Relaxed crystal structures

Ca18B7N7F36 (P3), relaxed in r2SCAN:
{"group": "P3", "cell": {"a": 6.6, "c": 23.423}, "sites": [["B", "1b", "1/3", "2/3", 0], ["B", "3d", 0.476, 0.095, -0.002], ["B", "3d", 0.1907, 0.2382, -0.0048], ["N", "1c", "2/3", "1/3", -0.0014], ["N", "3d", 0.8093, 0.7618, -0.006], ["N", "3d", 0.524, 0.9048, -0.0004], ["Ca", "3d", 0.6663, -0.0002, 0.159], ["Ca", "1a", 0, 0, 0.2938], ["Ca", "1b", "1/3", "2/3", 0.2939], ["Ca", "1c", "2/3", "1/3", 0.2939], ["Ca", "3d", 0.3333, 0, 0.4292], ["Ca", "3d", 0.6666, 0, 0.5645], ["Ca", "1a", 0, 0, 0.6998], ["Ca", "1b", "1/3", "2/3", 0.6999], ["Ca", "1c", "2/3", "1/3", 0.6998], ["Ca", "3d", 0.3331, 0.0002, 0.8347], ["F", "3d", 0.3334, 0.0005, 0.1246], ["F", "1a", 0, 0, 0.1934], ["F", "1b", "1/3", "2/3", 0.1933], ["F", "1c", "2/3", "1/3", 0.1934], ["F", "3d", 0.6665, -0.0001, 0.2595], ["F", "3d", 0.3333, 0, 0.328], ["F", "1a", 0, 0, 0.3951], ["F", "1b", "1/3", "2/3", 0.3951], ["F", "1c", "2/3", "1/3", 0.3951], ["F", "3d", 0.6667, 0, 0.4634], ["F", "3d", 0.3333, 0, 0.5303], ["F", "1a", 0, 0, 0.5987], ["F", "1b", "1/3", "2/3", 0.5987], ["F", "1c", "2/3", "1/3", 0.5987], ["F", "3d", 0.6666, 0, 0.6657], ["F", "3d", 0.3333, 0.0001, 0.7342], ["F", "1a", 0, 0, 0.8003], ["F", "1b", "1/3", "2/3", 0.8003], ["F", "1c", "2/3", "1/3", 0.8003], ["F", "3d", 0.6663, -0.0003, 0.8691]]}
